Relaxed surfaces of LaMnGe (P4/nmm)

Miller indices refer to the conventional cell with roughly a = 4.3 Å, c = 7.4 Å. A slab's termination, or an adsorbate's site, needn't be the most stable one. Unless it was free, the lattice is the bulk crystal's, which may come from another functional.

A (103) slab (10 Ge, 10 La and 10 Mn atoms), relaxed in r2SCAN with the first 12 atoms held:
30
Lattice="4.2544 0 0 0 14.8476 0 0 0 28.0541" pbc="T T F"
Ge 3.191 7.884 12.167
La 1.064 5.538 12.383
Mn 3.191 10.495 12.397
Mn 1.064 8.666 13.484
La 3.191 13.624 13.497
Ge 1.064 11.277 13.713
Ge 3.191 4.227 14.341
La 1.064 1.881 14.557
Mn 3.191 6.838 14.57
Mn 1.064 5.009 15.657
La 3.191 9.966 15.671
Ge 1.064 7.62 15.887
Ge 3.191 0.21 7.979
La 1.064 12.883 8.007
Mn 1.064 0.755 9.221
Ge 3.191 11.478 9.982
La 1.064 9.204 10.297
Mn 3.191 14.061 10.332
La 3.191 2.315 10.996
Mn 1.064 12.314 11.292
Ge 1.064 0.109 11.699
Ge 3.191 0.548 16.356
Mn 3.191 3.19 16.762
La 1.064 13.19 17.058
Mn 1.064 1.443 17.722
La 3.191 6.301 17.757
Ge 1.064 4.026 18.072
Mn 3.191 14.749 18.833
La 3.191 2.622 20.047
Ge 1.064 0.447 20.075
